Relaxed structures from a DFT study of a Si dangling bond (backed by one Ge, one O and one Si) near the interface of HfO2/SiO2 on Si0.75Ge0.25(001) strained to Si

They can include metastable forms and reference structures, such as a clean host or a free molecule. Learned potentials proposed many of the starting structures, and made any amorphous part.

A reaction's end (Ge22H6Hf33NO130Si100, net moment 1 μB), relaxed in r2SCAN:
292
Lattice="10.8885 0 0 0 10.8885 0 1.0626 -0.3853 38.1647" pbc="T T T"
O 2.844 2.771 0.073
O 8.315 8.139 0.123
Si 4.05 3.868 0.228
Si 9.478 9.276 0.208
Si 1.597 1.755 0.333
Si 2.001 7.066 0.303
Si 4.071 9.396 0.287
Si 7.207 6.986 0.408
Si 7.504 1.809 0.496
Si 9.144 3.578 0.492
Ge 2.829 0.064 1.548
Si 0.246 8.146 1.507
Si 8.516 0.057 1.642
Si 5.678 2.782 1.615
Si 3.073 5.513 1.644
Ge 5.591 8.187 1.635
Ge 8.306 5.397 1.74
Ge 0.07 2.76 1.769
Si 4.296 1.383 2.946
Ge 1.561 4.216 3.001
Si 9.811 6.797 2.97
Si 1.522 9.53 2.978
Ge 7.022 9.619 2.976
Si 6.918 4.099 3.141
Si 4.339 6.813 3.116
Si 9.769 1.3 3.18
Si 5.617 0.049 4.378
Ge 2.934 2.744 4.365
Si 8.349 2.72 4.433
Si 0.206 5.513 4.438
Si 2.916 8.207 4.375
Ge 8.405 8.167 4.356
Si 0.261 -0.038 4.477
Si 5.653 5.48 4.521
Si 1.59 1.375 5.812
Si 6.979 1.374 5.76
Si 4.26 4.114 5.794
Si 9.739 4.104 5.784
Si 7.043 6.838 5.832
Si 1.571 6.858 5.758
Si 9.744 9.527 5.783
Si 4.29 9.557 5.775
Ge 8.359 0.012 7.144
Ge 5.613 2.723 7.148
Si 2.971 0.051 7.17
Si 0.212 2.742 7.166
Ge 2.91 5.493 7.17
Si 8.415 5.479 7.174
Ge 11.072 8.148 7.17
Si 5.661 8.205 7.173
Si 9.739 1.38 8.533
Ge 7.001 4.127 8.538
Ge 1.575 9.566 8.536
Si 4.298 1.377 8.594
Si 1.547 4.115 8.555
Si 4.322 6.831 8.556
Si 9.726 6.805 8.604
Si 7.011 9.546 8.57
Si 5.692 0.035 9.939
Si 11.04 -0.003 9.894
Si 2.959 2.808 9.9
Si 5.643 5.478 9.94
Si 11.096 5.456 9.95
Si 8.369 8.194 9.944
Ge 8.351 2.706 9.951
Ge 2.969 8.19 9.963
Si 1.567 1.38 11.102
Si 9.697 4.124 11.28
Si 1.561 6.817 11.326
Si 6.99 6.839 11.288
Si 4.381 9.573 11.305
Si 7 1.345 11.408
Si 4.334 4.121 11.357
Si 9.697 9.561 11.352
Ge 2.974 0.134 12.506
Ge 11.026 2.607 12.474
Ge 8.333 5.478 12.684
Si 3.001 5.552 12.673
Ge 5.685 8.197 12.742
Si 11.102 8.203 12.671
Si 8.339 -0.025 12.794
Si 5.67 2.745 12.77
Ge 1.586 4.006 13.748
Si 1.652 9.625 13.864
Si 9.768 1.319 14.06
Si 4.288 1.36 14.095
Si 9.719 6.889 14.066
Si 6.997 4.117 14.173
Si 4.238 6.931 14.185
Ge 7.038 9.523 14.347
Si 10.895 5.149 14.996
Si 2.616 2.513 15.212
Si 0.541 0.19 15.282
Si 8.736 2.984 15.304
Si 3.281 8.819 15.318
Si 5.828 5.759 15.441
Si 5.062 10.439 15.383
Si 8.229 7.834 15.631
O 1.55 1.396 15.754
O 9.887 4.111 15.789
H 1.576 6.805 15.879
O 7.043 6.752 15.917
N 1.219 5.917 16.235
H 2.027 5.303 16.366
O 2.946 3.393 16.563
O 8.212 2.221 16.659
O 11.175 10.261 16.7
H 5.321 -0.039 16.794
O 2.436 8.619 16.784
O 5.091 5.383 16.863
H 0.806 6.114 17.149
O 8.874 8.062 17.142
Si 1.263 9.37 17.652
O 6.453 3.517 18.049
Si 2.573 3.349 18.14
Si 7.851 2.706 18.154
O 10.095 5.915 18.162
O 1.055 3.971 18.295
Si 5.305 4.631 18.268
O 11.214 8.234 18.345
Si 9.764 7.506 18.375
O 2.674 1.859 18.71
O 9.195 3.488 18.677
O 3.816 4.186 18.791
O 1.957 10.235 18.831
Si 10.478 4.477 18.859
O 7.466 1.477 19.107
O 5.937 5.553 19.444
Si 2.06 0.727 19.677
O 9.001 7.719 19.808
O 0.561 1.256 20.043
O 6.662 10.057 20.138
Si 7.529 0.533 20.406
O 10.697 4.75 20.418
O 9.123 0.238 20.603
O 2.926 0.557 21.024
Si 6.371 5.176 20.963
Si 10.387 1.015 21.216
O 7.812 4.514 21.242
Si 9.185 7.976 21.407
Hf 5.986 8.79 21.47
O 5.266 4.145 21.592
O 6.373 6.65 21.663
O 7.065 1.203 21.794
O 3.235 5.743 21.821
O 10.354 8.941 21.756
Hf 9.684 4.439 22.024
O 4.136 8.215 22.031
O 10.026 2.4 22.054
O 7.842 8.561 22.222
O 2.837 3.125 22.318
O 9.305 6.566 22.254
O 1.538 7.683 22.31
Si 3.872 4.351 22.35
O 11.046 0.267 22.496
Si 3.002 7.172 22.529
O 5.381 10.265 22.732
Hf 3.137 1.02 22.942
O 11.276 4.796 23.315
Hf 0.686 9.22 23.291
O 2.577 9.941 23.443
Hf 7.563 6.628 23.502
Hf 6.569 0.839 23.686
O 4.889 1.941 23.736
O 1.583 1.799 23.895
O 3.824 4.585 24.007
O 6.456 4.995 23.977
Hf 10.428 1.521 24.124
O 8.845 4.85 24.114
O 8.401 1.971 24.158
O 3.336 7.194 24.203
O 5.865 7.604 24.201
Hf 1.832 3.813 24.34
Hf 4.427 9.184 24.289
O 11.452 7.814 24.823
Hf 10.417 6.021 24.899
O 10.626 10.584 24.894
O 8.717 7.439 24.951
O 6.212 10.137 25.045
Hf 5.025 5.907 25.145
O 3.705 0.319 25.214
Hf 7.485 3.59 25.176
O 10.99 3.052 25.421
O 1.367 5.465 25.63
O 6.57 1.659 25.696
Hf 4.529 2.179 25.878
O 2.706 2.994 26.061
O 5.572 3.994 26.086
Hf 2.146 7.301 26.175
O 3.705 8.757 26.189
O 6.689 6.254 26.479
O 3.747 6.007 26.667
O 8.591 9.755 26.681
O 9.778 5.98 26.771
Hf 6.807 -0.26 26.915
Hf 8.286 7.572 26.949
O 1.445 0.757 27.007
O 1.271 9.103 27.029
Hf 10.51 10.402 26.955
O 7.984 3.742 27.064
Hf 3.009 10.456 27.068
O 9.913 1.434 27.193
Hf 0.929 2.697 27.325
O 4.683 0.872 27.507
O 6.483 8.801 27.713
Hf 6.5 4.901 28.055
O 1.937 6.889 28.232
O 9.963 7.931 28.179
O 7.255 1.12 28.344
O 10.379 3.898 28.359
Hf 8.867 2.479 28.539
O 2.232 3.775 28.479
O 4.896 3.655 28.613
Hf 3.37 5.455 28.658
O 8.012 6.16 28.707
Hf 9.945 5.838 28.916
O 5.216 6.374 29.005
O 2.761 9.707 29.027
O 10.61 10.318 29.034
Hf 0.824 8.495 29.141
Hf 5.589 1.866 29.366
O 0.915 1.852 29.502
O 7.291 3.456 29.561
Hf 5.756 8.315 29.55
O 5.402 10.472 29.817
O 3.719 1.493 30.049
O 11.06 6.919 30.271
O 9.269 1.865 30.43
Hf 2.347 2.954 30.362
O 2.895 5.095 30.54
O 7.374 8.191 30.525
Hf 10.891 0.474 30.747
Hf 3.599 10.349 30.681
O 9.53 4.653 30.89
O 4.393 8.456 31.044
O 0.906 9.345 31.047
O 5.841 2.491 31.394
Hf 7.919 3.23 31.557
O 1.937 0.842 31.756
O 1.043 3.671 31.81
Si 10.565 4.489 32.112
Si 7.701 8.388 32.096
O 3.491 3.363 32.228
O 7.062 4.915 32.225
Hf 11.155 7.854 32.308
O 9.87 0.08 32.435
O 2.383 7.195 32.417
O 9.162 7.825 32.358
O 7.454 9.936 32.468
Hf 2.503 5.167 32.624
Si 4.823 2.585 32.672
O 7.793 1.688 32.782
O 11.224 5.797 32.78
O 6.488 7.575 32.908
O 3.198 9.821 32.854
O 4.253 1.097 33.031
Si 8.397 0.231 33.082
Si 2.738 0.461 33.147
O 4.712 5.927 33.096
Hf 4.042 7.935 33.122
O 9.738 3.572 33.207
Si 6.363 5.922 33.245
O 5.433 3.304 34.002
O 11.185 8.711 34.091
O 1.914 0.769 34.463
O 2.429 5.177 34.582
O 8.251 0.049 34.703
O 7.175 5.825 34.656
Si 9.965 3.421 34.873
O 3.404 7.589 34.973
O 11.495 2.873 35.2
O 8.772 2.492 35.406
O 9.627 4.902 35.409
O 9.248 7.458 35.391
O 3.477 2.533 35.471
Si 5.104 2.785 35.533
Si 10.746 8.127 35.525
Si 1.944 1.953 35.585
Si 8.478 6.048 35.616
Si 2.427 6.429 35.606
Si 7.793 1.224 35.716
O 6.18 1.549 35.662
O 11.807 6.958 35.874
O 5.442 3.782 36.779
O 10.812 9.201 36.77
O 1.852 1.266 37.046
O 2.838 5.86 37.073
O 7.868 5.973 37.116
O 8.119 0.765 37.218
H 5.785 9.584 37.243
H 10.7 3.624 37.335
O 4.019 7.913 37.97

A reaction's end (Ge22H6Hf33NO130Si100, net moment 1 μB), relaxed in r2SCAN:
292
Lattice="10.8885 0 0 0 10.8885 0 1.0626 -0.3853 38.1647" pbc="T T T"
O 2.857 2.755 0.122
Si 4.061 3.856 0.217
O 8.327 8.126 0.163
Si 9.49 9.263 0.186
Si 1.603 1.741 0.324
Si 2.011 7.045 0.271
Si 4.088 9.382 0.269
Si 7.218 6.969 0.392
Si 7.515 1.792 0.468
Si 9.16 3.562 0.475
Ge 2.841 0.045 1.542
Si 0.261 8.129 1.491
Si 8.529 0.044 1.629
Si 5.695 2.766 1.606
Si 3.08 5.499 1.635
Ge 5.602 8.171 1.631
Ge 8.317 5.373 1.732
Ge 0.074 2.744 1.772
Si 4.311 1.364 2.925
Si 9.826 6.777 2.944
Ge 1.572 4.2 2.984
Si 1.534 9.507 2.963
Ge 7.036 9.604 2.957
Si 6.931 4.077 3.132
Si 4.346 6.795 3.102
Si 9.776 1.28 3.173
Ge 8.417 8.145 4.343
Si 5.627 0.027 4.371
Ge 2.946 2.722 4.355
Si 8.358 2.699 4.43
Si 0.212 5.49 4.431
Si 2.924 8.186 4.368
Si 5.662 5.46 4.51
Si 0.271 10.827 4.466
Si 6.99 1.348 5.748
Si 1.581 6.831 5.744
Si 1.602 1.351 5.795
Si 4.272 4.089 5.777
Si 9.751 4.079 5.774
Si 7.056 6.815 5.814
Si 4.301 9.532 5.76
Si 9.755 9.501 5.766
Ge 8.367 -0.021 7.14
Ge 5.625 2.698 7.144
Si 2.98 0.024 7.161
Si 0.226 2.714 7.159
Ge 2.917 5.46 7.165
Si 8.424 5.455 7.166
Ge 11.081 8.123 7.166
Si 5.672 8.178 7.164
Si 9.75 1.348 8.518
Ge 7.015 4.1 8.527
Si 4.333 6.8 8.538
Ge 1.586 9.539 8.524
Si 4.308 1.349 8.581
Si 1.559 4.081 8.551
Si 9.736 6.777 8.594
Si 7.021 9.512 8.565
Si 5.7 0.006 9.939
Si 11.05 -0.034 9.901
Ge 8.366 2.675 9.949
Si 2.97 2.771 9.906
Si 5.652 5.445 9.942
Si 8.374 8.156 9.949
Si 11.107 5.424 9.952
Ge 2.973 8.154 9.957
Si 1.577 1.348 11.108
Si 9.706 4.089 11.278
Si 1.575 6.782 11.324
Si 7.001 6.797 11.292
Si 4.385 9.534 11.289
Si 7.01 1.32 11.399
Si 4.34 4.091 11.357
Si 9.713 9.514 11.351
Ge 2.966 0.077 12.532
Ge 11.06 2.597 12.511
Ge 8.336 5.434 12.722
Si 2.999 5.509 12.694
Si 11.102 8.143 12.692
Si 8.345 -0.056 12.794
Si 5.686 2.713 12.786
Ge 5.69 8.154 12.759
Ge 1.573 4.014 13.801
Si 1.655 9.551 13.883
Si 9.781 1.286 14.048
Si 4.303 1.312 14.089
Si 9.748 6.81 14.087
Si 7.007 4.066 14.213
Si 4.235 6.889 14.196
Ge 7.041 9.496 14.341
Si 2.629 2.488 15.224
Si 11.007 5.195 15.189
Si 0.547 0.14 15.299
Si 8.781 2.936 15.357
Si 3.27 8.756 15.38
Si 5.074 10.401 15.415
Si 5.83 5.734 15.485
Si 8.255 7.806 15.63
O 1.567 1.348 15.703
O 9.91 4.073 15.766
O 7.065 6.726 15.876
N 1.288 5.992 16.141
H 2.15 5.502 16.335
O 2.988 3.323 16.562
O 8.292 2.11 16.675
O 11.187 10.233 16.706
H 5.34 -0.056 16.815
O 5.075 5.426 16.89
H 1.063 6.601 16.913
O 2.515 8.714 16.854
O 8.908 8.076 17.101
Si 1.276 9.37 17.705
O 6.445 3.469 17.763
Si 7.841 2.704 18.131
Si 2.561 3.332 18.14
O 10.047 5.897 18.091
Si 5.328 4.553 18.24
O 1.048 3.938 18.281
Si 9.782 7.476 18.348
O 11.243 8.185 18.306
O 9.173 3.514 18.616
O 2.643 1.833 18.691
O 3.836 4.137 18.766
Si 10.474 4.489 18.819
O 1.887 10.247 18.898
O 7.382 1.605 19.184
O 6.074 5.303 19.439
H 5.448 7.93 19.472
Si 2.009 0.76 19.718
O 9.017 7.725 19.755
O 11.401 1.309 20.042
O 6.592 10.214 20.229
O 10.669 4.773 20.375
Si 7.476 0.642 20.488
O 9.076 0.334 20.61
Si 6.382 5.051 21.007
O 2.859 0.607 21.057
Hf 5.889 8.599 21.108
Si 10.356 1.066 21.236
O 7.824 4.424 21.322
Si 9.147 7.987 21.364
O 5.234 4.071 21.621
O 6.317 6.542 21.649
O 3.316 5.82 21.82
O 10.3 8.959 21.752
O 7.057 1.334 21.87
Hf 9.71 4.482 22.035
O 10.042 2.449 22.088
O 7.736 8.496 22.057
O 9.292 6.581 22.216
O 4.192 8.325 22.161
O 1.584 7.771 22.257
O 2.798 3.187 22.354
Si 3.86 4.39 22.383
O 10.996 0.288 22.5
Si 3.029 7.233 22.548
O 5.003 10.655 22.822
Hf 3.207 1.02 22.973
O 11.295 4.853 23.32
Hf 0.66 9.252 23.282
Hf 7.533 6.679 23.464
O 2.507 9.999 23.538
Hf 6.45 0.93 23.708
O 1.577 1.813 23.935
O 4.86 2.16 23.867
O 3.794 4.661 24.028
O 6.453 5.037 23.984
Hf 10.425 1.553 24.133
O 8.848 4.885 24.109
O 8.401 2.032 24.208
O 3.317 7.228 24.214
O 5.868 7.622 24.238
Hf 4.46 9.248 24.236
Hf 1.832 3.819 24.34
O 11.441 7.832 24.797
Hf 10.413 6.04 24.903
O 8.705 7.462 24.938
O 10.601 10.605 24.9
O 6.273 10.144 24.967
Hf 7.498 3.632 25.166
Hf 5.026 5.953 25.151
O 3.736 0.404 25.271
O 10.969 3.11 25.432
O 6.553 1.673 25.749
O 1.355 5.503 25.654
Hf 4.523 2.261 25.964
O 2.684 3.05 26.097
O 5.588 4.06 26.112
Hf 2.145 7.343 26.142
O 3.696 8.807 26.153
O 6.682 6.291 26.512
O 3.744 6.053 26.678
O 8.584 9.765 26.694
O 9.745 5.998 26.774
Hf 6.8 -0.229 26.868
Hf 8.272 7.591 26.93
Hf 10.504 10.426 26.939
O 1.433 0.787 27.019
O 1.254 9.123 27.023
Hf 3.011 10.487 27.042
O 7.977 3.753 27.077
O 9.908 1.458 27.19
Hf 0.911 2.728 27.307
O 4.69 0.862 27.56
O 6.445 8.84 27.706
Hf 6.479 4.905 28.045
O 1.923 6.915 28.232
O 9.952 7.938 28.189
O 7.263 1.095 28.358
O 10.361 3.91 28.376
Hf 8.847 2.487 28.525
O 2.202 3.807 28.499
O 4.881 3.609 28.576
Hf 3.338 5.489 28.637
O 7.995 6.157 28.728
Hf 9.923 5.856 28.9
O 5.194 6.374 29.017
O 2.76 9.705 29.014
O 10.601 10.333 29.038
Hf 0.815 8.511 29.122
Hf 5.584 1.833 29.359
O 0.911 1.864 29.53
Hf 5.743 8.324 29.529
O 7.265 3.443 29.569
O 5.387 10.471 29.864
O 3.709 1.489 30.08
O 11.045 6.936 30.283
O 9.254 1.871 30.438
Hf 2.353 2.964 30.353
O 2.912 5.113 30.549
O 7.359 8.206 30.518
Hf 10.88 0.489 30.734
Hf 3.567 10.342 30.672
O 9.509 4.65 30.917
O 4.377 8.444 31.048
O 0.925 9.356 31.042
O 5.836 2.48 31.412
Hf 7.907 3.223 31.536
O 1.93 0.841 31.784
O 1.045 3.69 31.808
Si 10.561 4.493 32.117
Si 7.691 8.405 32.082
O 3.485 3.37 32.244
O 7.064 4.912 32.239
Hf 11.145 7.857 32.267
O 9.87 0.078 32.441
O 2.37 7.204 32.426
O 9.152 7.85 32.366
O 7.438 9.95 32.47
Hf 2.493 5.175 32.595
Si 4.816 2.589 32.675
O 7.802 1.706 32.816
O 11.211 5.805 32.789
O 6.488 7.583 32.909
O 3.211 9.826 32.877
Si 8.396 0.237 33.071
O 4.245 1.12 33.096
O 4.714 5.932 33.103
Hf 4.044 7.94 33.092
Si 2.74 0.462 33.157
O 9.766 3.565 33.233
Si 6.361 5.931 33.235
O 5.429 3.314 34.012
O 11.197 8.699 34.086
O 1.918 0.762 34.486
O 2.422 5.166 34.576
O 8.255 0.042 34.704
O 7.175 5.833 34.659
Si 9.976 3.417 34.877
O 3.413 7.59 34.98
O 11.5 2.872 35.246
O 8.794 2.487 35.448
O 9.629 4.891 35.44
O 9.258 7.451 35.418
O 3.481 2.531 35.524
Si 5.107 2.784 35.523
Si 10.762 8.113 35.505
Si 1.95 1.949 35.587
Si 8.482 6.042 35.6
Si 2.437 6.425 35.577
Si 7.8 1.221 35.7
O 6.189 1.557 35.684
O 11.824 6.961 35.909
O 5.444 3.776 36.79
O 10.811 9.194 36.767
O 1.853 1.257 37.062
O 2.852 5.841 37.058
O 7.867 5.968 37.115
O 8.114 0.741 37.214
H 5.806 9.573 37.233
H 10.747 3.638 37.344
O 4.037 7.897 37.98

A reaction's end (Ge22H6Hf33NO130Si100, net moment 1 μB), relaxed in r2SCAN:
292
Lattice="10.8885 0 0 0 10.8885 0 1.0626 -0.3853 38.1647" pbc="T T T"
O 2.837 2.769 0.092
O 8.305 8.139 0.141
Si 4.044 3.865 0.234
Si 9.472 9.273 0.212
Si 1.589 1.752 0.337
Si 1.994 7.06 0.303
Si 4.064 9.393 0.293
Si 7.2 6.982 0.412
Si 7.498 1.805 0.496
Si 9.137 3.575 0.497
Si 0.238 8.138 1.511
Ge 2.82 0.06 1.554
Si 8.509 0.054 1.646
Si 5.671 2.775 1.619
Si 3.064 5.509 1.649
Ge 5.582 8.182 1.641
Ge 8.296 5.392 1.747
Ge 0.06 2.756 1.775
Si 4.287 1.379 2.95
Ge 1.55 4.214 3.007
Si 9.8 6.793 2.974
Si 1.512 9.524 2.981
Ge 7.012 9.617 2.98
Si 6.907 4.093 3.146
Si 4.328 6.809 3.122
Si 9.759 1.296 3.185
Si 5.605 0.044 4.385
Ge 2.923 2.74 4.369
Si 8.337 2.714 4.439
Si 0.193 5.509 4.446
Si 2.903 8.202 4.381
Ge 8.393 8.163 4.36
Si 0.249 -0.043 4.481
Si 5.641 5.474 4.526
Si 1.578 1.371 5.815
Si 6.967 1.369 5.767
Si 4.247 4.108 5.798
Si 9.723 4.098 5.791
Si 7.032 6.833 5.836
Si 1.556 6.857 5.768
Si 9.731 9.523 5.787
Si 4.276 9.551 5.78
Si 2.955 0.045 7.178
Ge 8.345 0.004 7.152
Ge 5.602 2.72 7.157
Si 11.086 2.735 7.171
Ge 2.893 5.485 7.175
Si 8.398 5.473 7.184
Si 5.646 8.196 7.178
Ge 11.058 8.151 7.183
Si 9.724 1.374 8.541
Si 4.283 1.373 8.599
Si 1.528 4.108 8.562
Ge 6.983 4.125 8.556
Si 4.303 6.824 8.56
Si 9.712 6.799 8.611
Si 6.998 9.534 8.578
Ge 1.558 9.571 8.556
Si 5.678 0.028 9.947
Si 11.023 0.005 9.925
Si 2.936 2.797 9.91
Ge 8.344 2.705 9.964
Si 5.612 5.471 9.964
Si 11.082 5.452 9.967
Ge 2.949 8.179 9.972
Si 8.345 8.174 9.959
Si 1.546 1.4 11.143
Si 9.682 4.123 11.303
Si 1.55 6.808 11.346
Si 6.967 6.823 11.315
Si 4.361 9.563 11.308
Si 6.984 1.347 11.41
Si 4.284 4.118 11.378
Si 9.682 9.535 11.361
Ge 2.95 0.115 12.523
Ge 11.045 2.67 12.548
Si 2.957 5.54 12.737
Ge 8.307 5.461 12.734
Si 11.085 8.18 12.699
Si 8.319 -0.035 12.798
Si 5.635 2.732 12.775
Ge 5.669 8.191 12.776
Ge 1.541 4.076 13.922
Si 1.636 9.602 13.884
Si 9.767 1.305 14.039
Si 4.265 1.343 14.1
Si 9.724 6.861 14.102
Si 6.947 4.077 14.202
Si 4.227 6.909 14.225
Ge 7.021 9.532 14.371
Si 0.537 0.191 15.299
Si 2.63 2.517 15.276
Si 8.676 2.896 15.315
Si 10.849 5.19 15.253
Si 3.249 8.79 15.367
Si 5.045 10.434 15.42
Si 5.835 5.754 15.5
Si 8.243 7.848 15.65
O 1.562 1.377 15.764
O 9.732 4.08 15.774
O 7.062 6.754 15.91
O 3.063 3.377 16.569
O 8.256 2.057 16.658
O 11.145 10.242 16.688
H 5.282 -0.031 16.831
O 2.457 8.669 16.84
O 5.137 5.434 16.951
H 1.621 5.864 17.144
O 8.899 8.091 17.142
H 3.245 6.006 17.386
Si 1.258 9.418 17.681
O 6.438 3.408 17.83
N 2.384 5.639 17.786
Si 7.822 2.628 18.11
Si 2.535 3.627 18.104
O 10.077 5.918 18.114
O 0.844 3.761 18.191
Si 5.384 4.534 18.285
Si 9.801 7.501 18.364
O 11.233 8.273 18.393
H 2.205 6.15 18.647
O 2.604 2.071 18.711
O 9.057 3.524 18.663
Si 10.398 4.447 18.784
O 1.951 10.373 18.78
O 3.966 4.084 18.889
O 7.413 1.457 19.12
O 6.156 5.385 19.43
Si 2.045 0.892 19.614
O 9.034 7.706 19.803
O 11.409 1.301 20.034
O 6.669 10.037 20.164
O 10.668 4.739 20.346
Si 7.515 0.526 20.425
O 9.11 0.256 20.63
O 2.906 0.654 20.973
Si 6.429 5.126 20.999
Si 10.388 1.029 21.221
O 7.848 4.489 21.39
Si 9.219 7.974 21.398
Hf 6.006 8.77 21.499
O 5.285 4.138 21.615
O 6.389 6.629 21.637
O 10.376 8.957 21.747
O 7.045 1.213 21.801
O 3.252 5.755 21.807
Hf 9.759 4.453 22.013
O 4.14 8.217 21.991
O 10.046 2.409 22.084
O 7.874 8.536 22.223
O 2.837 3.154 22.33
O 9.361 6.571 22.258
O 1.55 7.687 22.305
Si 3.885 4.366 22.35
O 11.064 0.276 22.493
Si 3.018 7.183 22.523
O 5.392 10.263 22.742
Hf 3.139 1.038 22.885
O 11.322 4.821 23.316
Hf 0.706 9.232 23.283
O 2.602 9.96 23.421
Hf 7.598 6.611 23.48
Hf 6.573 0.841 23.692
O 4.885 1.936 23.739
O 1.607 1.801 23.895
O 3.842 4.607 24.007
O 6.479 4.998 23.991
Hf 10.447 1.527 24.123
O 8.88 4.847 24.131
O 8.414 1.956 24.17
O 3.354 7.215 24.196
O 5.884 7.609 24.163
Hf 1.859 3.814 24.344
Hf 4.436 9.204 24.303
O 11.473 7.825 24.821
Hf 10.439 6.03 24.9
O 8.726 7.434 24.947
O 10.653 10.587 24.895
Hf 5.048 5.924 25.142
O 6.23 10.134 25.053
O 3.729 0.301 25.245
Hf 7.51 3.591 25.171
O 11.009 3.058 25.419
O 1.384 5.471 25.64
O 6.577 1.661 25.7
Hf 4.541 2.18 25.876
O 2.723 3.001 26.068
O 5.589 3.999 26.091
Hf 2.161 7.305 26.178
O 3.723 8.753 26.203
O 6.693 6.274 26.486
O 3.764 6.011 26.666
O 8.612 9.757 26.68
O 9.796 5.993 26.774
Hf 6.831 -0.254 26.915
Hf 8.302 7.575 26.944
O 1.464 0.764 27.019
O 1.287 9.108 27.037
Hf 10.531 10.41 26.952
O 7.998 3.748 27.064
Hf 3.027 10.459 27.079
O 9.928 1.442 27.194
Hf 0.942 2.703 27.322
O 4.694 0.89 27.523
O 6.5 8.813 27.723
Hf 6.508 4.906 28.046
O 1.947 6.892 28.236
O 9.973 7.936 28.189
O 7.269 1.124 28.349
O 10.39 3.904 28.362
Hf 8.878 2.485 28.538
O 2.241 3.779 28.484
O 4.904 3.666 28.62
Hf 3.383 5.459 28.655
O 8.023 6.161 28.705
Hf 9.955 5.845 28.915
O 5.224 6.382 29.008
O 2.773 9.705 29.043
O 10.623 10.325 29.035
Hf 0.834 8.5 29.145
Hf 5.597 1.872 29.361
O 0.922 1.858 29.512
O 7.298 3.458 29.561
Hf 5.767 8.318 29.551
O 5.414 10.477 29.825
O 3.729 1.499 30.06
O 11.069 6.923 30.28
O 9.275 1.869 30.434
Hf 2.356 2.959 30.363
O 2.905 5.102 30.543
O 7.381 8.189 30.532
Hf 10.897 0.479 30.747
Hf 3.614 10.355 30.688
O 9.534 4.655 30.898
O 4.41 8.461 31.058
O 0.907 9.35 31.053
O 5.847 2.497 31.399
Hf 7.924 3.232 31.553
O 1.944 0.845 31.764
O 1.051 3.678 31.814
Si 10.571 4.493 32.117
Si 7.706 8.392 32.101
O 3.496 3.369 32.235
O 7.07 4.918 32.233
Hf 11.158 7.857 32.307
O 9.877 0.085 32.44
O 2.388 7.202 32.422
O 9.166 7.83 32.37
O 7.458 9.941 32.471
Hf 2.508 5.174 32.619
Si 4.829 2.591 32.675
O 7.8 1.696 32.789
O 11.228 5.801 32.786
O 6.495 7.579 32.918
O 3.207 9.826 32.865
O 4.258 1.105 33.044
Si 8.402 0.236 33.081
O 4.718 5.931 33.1
Hf 4.049 7.94 33.123
Si 2.744 0.465 33.152
O 9.749 3.575 33.216
Si 6.368 5.926 33.248
O 5.434 3.31 34.009
O 11.19 8.711 34.099
O 1.918 0.771 34.469
O 2.432 5.178 34.583
O 8.254 0.052 34.706
O 7.176 5.825 34.663
Si 9.969 3.423 34.877
O 3.409 7.591 34.981
O 11.497 2.875 35.216
O 8.778 2.494 35.418
O 9.629 4.902 35.421
O 9.25 7.457 35.405
O 3.478 2.533 35.488
Si 5.105 2.787 35.536
Si 10.75 8.125 35.528
Si 1.946 1.953 35.59
Si 8.48 6.047 35.619
Si 2.431 6.429 35.604
Si 7.795 1.227 35.715
O 6.183 1.553 35.67
O 11.812 6.96 35.887
O 5.438 3.78 36.791
O 10.808 9.198 36.779
O 1.848 1.264 37.053
O 2.838 5.855 37.075
O 7.866 5.971 37.122
O 8.116 0.762 37.221
H 10.699 3.629 37.345
H 5.78 9.582 37.252
O 4.011 7.911 37.982
